Relaxed surfaces of MnCa2F6 (P-3m1)

Miller indices refer to the conventional cell with roughly a = 3.8 Å, c = 9.3 Å. A slab's termination, or an adsorbate's site, needn't be the most stable one. Unless it was free, the lattice is the bulk crystal's, which may come from another functional.

A (0001) slab (16 Ca, 48 F and 8 Mn atoms), relaxed in r2SCAN+U:
72
Lattice="6.5736 0 0 0 7.5905 0 0 0 31.8847" pbc="T T F"
F 4.384 0 7.504
F 1.097 1.898 7.504
F 4.384 3.795 7.504
F 1.097 5.693 7.504
Ca 2.193 0 8.326
Ca 5.479 1.898 8.326
Ca 2.193 3.795 8.326
Ca 5.479 5.693 8.326
F 0.001 0 9.143
F 3.288 1.897 9.143
F 0.001 3.796 9.143
F 3.288 5.693 9.143
F 5.479 1.899 10.64
F 2.192 3.794 10.64
F 5.479 5.694 10.64
F 2.192 7.589 10.64
Mn 0.001 0.001 11.332
Mn 3.287 1.897 11.332
Mn 0.001 3.796 11.332
Mn 3.287 5.692 11.332
F 1.095 1.899 12.018
F 4.382 3.794 12.018
F 1.095 5.694 12.018
F 4.382 7.589 12.018
F 0 0 13.535
F 3.287 1.897 13.535
F 0 3.796 13.535
F 3.287 5.693 13.535
Ca 4.382 0 14.348
Ca 1.096 1.898 14.348
Ca 4.382 3.795 14.348
Ca 1.096 5.693 14.348
F 2.191 0 15.154
F 5.478 1.898 15.154
F 2.191 3.795 15.154
F 5.478 5.693 15.154
F 4.382 0 16.731
F 1.096 1.898 16.731
F 4.382 3.795 16.731
F 1.096 5.693 16.731
Ca 2.191 0 17.537
Ca 5.478 1.898 17.537
Ca 2.191 3.795 17.537
Ca 5.478 5.693 17.537
F 0 0 18.35
F 3.287 1.897 18.35
F 0 3.796 18.35
F 3.287 5.693 18.35
F 5.478 1.899 19.867
F 2.191 3.794 19.867
F 5.478 5.694 19.867
F 2.191 7.589 19.867
Mn -0.001 0.001 20.553
Mn 3.286 1.897 20.553
Mn -0.001 3.796 20.553
Mn 3.286 5.692 20.553
F 1.094 1.899 21.245
F 4.381 3.794 21.245
F 1.094 5.694 21.245
F 4.381 7.589 21.245
F 6.572 0 22.742
F 3.286 1.897 22.742
F 6.572 3.796 22.742
F 3.286 5.693 22.742
Ca 4.381 0 23.559
Ca 1.094 1.898 23.559
Ca 4.381 3.795 23.559
Ca 1.094 5.693 23.559
F 2.19 0 24.381
F 5.477 1.898 24.381
F 2.19 3.795 24.381
F 5.477 5.693 24.381

A (01-11) slab (32 Ca, 96 F and 16 Mn atoms), relaxed in r2SCAN+U:
144
Lattice="7.5905 0 0 0 19.5787 0 0 0 25.911" pbc="T T F"
F 0 6.549 7.483
F 3.795 6.549 7.483
F 1.897 16.338 7.483
F 5.693 16.338 7.483
F 3.794 0.164 7.599
F 7.59 0.164 7.599
F 1.897 3.111 7.571
F 5.692 3.111 7.571
F 1.899 9.954 7.599
F 5.694 9.954 7.599
F 0.001 12.9 7.571
F 3.796 12.9 7.571
Ca 0 4.299 8.314
Ca 3.795 4.299 8.314
Ca 1.898 7.682 8.256
Ca 5.693 7.682 8.256
Ca 1.898 14.088 8.314
Ca 5.693 14.088 8.314
Ca 0 17.471 8.256
Ca 3.795 17.471 8.256
Mn 1.896 1.129 8.434
Mn 5.692 1.129 8.434
Mn 0.001 10.918 8.434
Mn 3.796 10.918 8.434
F 1.898 5.423 9.065
F 5.693 5.423 9.065
F 0 8.803 9.054
F 3.796 8.803 9.054
F 0 15.213 9.065
F 3.795 15.213 9.065
F 1.897 18.592 9.054
F 5.693 18.592 9.054
F 3.793 2.164 9.22
F 7.589 2.164 9.22
F 1.9 11.953 9.22
F 5.695 11.953 9.22
F 1.9 1.175 10.644
F 5.695 1.175 10.644
F 1.897 7.651 10.59
F 5.693 7.651 10.59
F 3.793 10.965 10.644
F 7.588 10.965 10.644
F 0 17.441 10.59
F 3.796 17.441 10.59
F 0.001 4.317 10.661
F 3.796 4.317 10.661
F 1.897 14.106 10.661
F 5.692 14.106 10.661
Mn 0.002 2.215 11.436
Mn 3.797 2.215 11.436
Ca 1.898 5.43 11.409
Ca 5.693 5.43 11.409
Ca -0.001 8.77 11.388
Ca 3.795 8.77 11.388
Mn 1.896 12.005 11.436
Mn 5.691 12.005 11.436
Ca 0 15.219 11.409
Ca 3.795 15.219 11.409
Ca 1.898 18.559 11.388
Ca 5.694 18.559 11.388
F 0.001 0.115 12.159
F 3.796 0.115 12.159
F 1.9 3.228 12.208
F 5.695 3.228 12.208
F 0 6.556 12.183
F 3.795 6.556 12.183
F 1.897 9.904 12.159
F 5.692 9.904 12.159
F 3.793 13.017 12.208
F 7.588 13.017 12.208
F 1.898 16.345 12.183
F 5.693 16.345 12.183
F 3.793 2.29 13.703
F 7.588 2.29 13.703
F 0 8.752 13.727
F 3.795 8.752 13.727
F 1.9 12.079 13.703
F 5.695 12.079 13.703
F 1.898 18.541 13.727
F 5.693 18.541 13.727
F 1.897 5.403 13.752
F 5.692 5.403 13.752
F 0.001 15.192 13.752
F 3.796 15.192 13.752
Ca 0 0.088 14.502
Ca 3.795 0.088 14.502
Mn 1.896 3.302 14.475
Mn 5.691 3.302 14.475
Ca -0.001 6.537 14.523
Ca 3.795 6.537 14.523
Ca 1.898 9.877 14.502
Ca 5.693 9.877 14.502
Mn 0.002 13.092 14.475
Mn 3.797 13.092 14.475
Ca 1.898 16.327 14.523
Ca 5.694 16.327 14.523
F 1.897 1.201 15.25
F 5.692 1.201 15.25
F 0.001 10.99 15.25
F 3.796 10.99 15.25
F 3.793 4.343 15.267
F 7.588 4.343 15.267
F 1.897 7.656 15.321
F 5.693 7.656 15.321
F 1.9 14.132 15.267
F 5.695 14.132 15.267
F 0 17.445 15.321
F 3.796 17.445 15.321
F 1.9 3.354 16.691
F 5.695 3.354 16.691
F 3.793 13.143 16.691
F 7.589 13.143 16.691
F 0 0.095 16.846
F 3.795 0.095 16.846
F 1.898 9.884 16.846
F 5.693 9.884 16.846
F 0 6.504 16.857
F 3.796 6.504 16.857
F 1.897 16.294 16.857
F 5.693 16.294 16.857
Mn 0.001 4.389 17.477
Mn 3.796 4.389 17.477
Mn 1.896 14.178 17.477
Mn 5.692 14.178 17.477
Ca 1.898 1.219 17.597
Ca 5.693 1.219 17.597
Ca 0 11.009 17.597
Ca 3.795 11.009 17.597
Ca 1.898 7.625 17.655
Ca 5.693 7.625 17.655
Ca 0 17.415 17.655
Ca 3.795 17.415 17.655
F 0.001 2.407 18.34
F 3.796 2.407 18.34
F 1.899 5.354 18.312
F 5.694 5.354 18.312
F 1.897 12.197 18.34
F 5.692 12.197 18.34
F 3.794 15.143 18.312
F 7.59 15.143 18.312
F 0 8.758 18.428
F 3.795 8.758 18.428
F 1.897 18.547 18.428
F 5.693 18.547 18.428

A (01-12) slab (16 Ca, 48 F and 8 Mn atoms), relaxed in r2SCAN+U:
72
Lattice="7.5905 0 0 3.7953 11.3243 0 0 0 25.6056" pbc="T T F"
F 5.692 7.263 7.573
F 9.488 7.263 7.573
Ca 3.795 8.585 8.071
Ca 7.59 8.585 8.071
F 5.693 9.853 8.212
F 9.488 9.853 8.212
F 3.795 4.614 8.375
F 7.591 4.614 8.375
Mn 5.693 5.705 8.994
Mn 9.488 5.705 8.994
F 1.898 1.467 9.116
F 5.693 1.467 9.116
F 3.794 6.908 9.502
F 7.589 6.908 9.502
Ca 3.795 2.668 9.622
Ca 7.591 2.668 9.622
F 1.898 3.948 10.155
F 5.693 3.948 10.155
F 3.796 9.451 10.157
F 7.591 9.451 10.157
Ca 5.693 10.799 10.397
Ca 9.488 10.799 10.397
F 3.795 0.725 10.908
F 7.59 0.725 10.908
F 5.695 6.433 11.124
F 9.49 6.433 11.124
Mn 3.798 7.637 11.597
Mn 7.593 7.637 11.597
F 3.795 3.255 11.892
F 7.591 3.255 11.892
F 5.695 8.862 11.93
F 9.49 8.862 11.93
Ca 1.898 4.535 12.43
Ca 5.694 4.535 12.43
F 1.896 0.041 12.716
F 5.692 0.041 12.716
F 3.796 5.806 12.89
F 7.592 5.806 12.89
Ca 3.795 1.312 13.176
Ca 7.59 1.312 13.176
F 1.897 2.592 13.713
F 5.693 2.592 13.713
F 3.793 8.31 13.675
F 7.589 8.31 13.675
Mn 5.691 9.535 14.009
Mn 9.486 9.535 14.009
F 3.793 10.738 14.482
F 7.588 10.738 14.482
F 1.898 5.122 14.697
F 5.693 5.122 14.697
Ca 3.795 6.372 15.208
Ca 7.59 6.372 15.208
F 5.692 7.721 15.449
F 9.487 7.721 15.449
F 3.795 1.899 15.451
F 7.591 1.899 15.451
Ca 1.898 3.179 15.983
Ca 5.693 3.179 15.983
F 5.695 10.264 16.104
F 9.49 10.264 16.104
F 3.795 4.38 16.49
F 7.591 4.38 16.49
Mn 3.795 0.143 16.612
Mn 7.591 0.143 16.612
F 1.897 1.233 17.231
F 5.693 1.233 17.231
F 3.795 7.318 17.394
F 7.591 7.318 17.394
Ca 5.693 8.587 17.534
Ca 9.488 8.587 17.534
F 3.796 9.909 18.033
F 7.591 9.909 18.033

A (10-10) slab (16 Ca, 48 F and 8 Mn atoms), relaxed in r2SCAN+U:
72
Lattice="7.5905 0 0 3.7953 9.2211 0 0 0 29.2628" pbc="T T F"
F 3.786 5.933 7.535
F 7.581 5.933 7.535
Ca 5.684 6.545 8.448
Ca 9.479 6.545 8.448
F 5.685 8.797 8.688
F 9.48 8.797 8.688
F 3.795 2.179 9.724
F 7.59 2.179 9.724
F 3.787 7.218 9.818
F 7.583 7.218 9.818
Mn 3.792 0.08 9.855
Mn 7.588 0.08 9.855
F 5.688 5.259 10.422
F 9.484 5.259 10.422
Ca 1.897 2.969 10.808
Ca 5.692 2.969 10.808
F 1.9 0.679 10.957
F 5.695 0.679 10.957
Ca 3.794 6.144 11.794
Ca 7.589 6.144 11.794
F 3.794 3.828 11.883
F 7.589 3.828 11.883
F 3.794 8.554 12.105
F 7.59 8.554 12.105
F 5.692 6.84 12.824
F 9.488 6.84 12.824
F 1.896 2.241 13.017
F 5.691 2.241 13.017
Mn 5.691 9.207 13.037
Mn 9.486 9.207 13.037
Ca 3.794 3.054 14.138
Ca 7.59 3.054 14.138
F 3.796 5.388 14.052
F 7.591 5.388 14.052
F 3.793 0.789 14.243
F 7.588 0.789 14.243
F 5.695 8.432 15.02
F 9.491 8.432 15.02
Ca 5.694 6.167 15.125
Ca 9.489 6.167 15.125
F 1.897 3.833 15.211
F 5.693 3.833 15.211
Mn 3.798 0.014 16.226
Mn 7.593 0.014 16.226
F 3.797 6.98 16.245
F 7.592 6.98 16.245
F 3.796 2.381 16.439
F 7.591 2.381 16.439
F 1.899 0.667 17.158
F 5.694 0.667 17.158
F 5.694 5.393 17.38
F 9.49 5.393 17.38
Ca 1.899 3.077 17.469
Ca 5.694 3.077 17.469
F 3.793 8.542 18.306
F 7.588 8.542 18.306
Ca 3.796 6.252 18.455
Ca 7.592 6.252 18.455
F 3.8 3.962 18.841
F 7.595 3.962 18.841
F 1.906 2.003 19.445
F 5.701 2.003 19.445
Mn 5.696 9.141 19.408
Mn 9.491 9.141 19.408
F 5.693 7.042 19.539
F 9.489 7.042 19.539
F 3.803 0.424 20.575
F 7.598 0.424 20.575
Ca 3.804 2.676 20.815
Ca 7.599 2.676 20.815
F 1.907 3.288 21.728
F 5.702 3.288 21.728
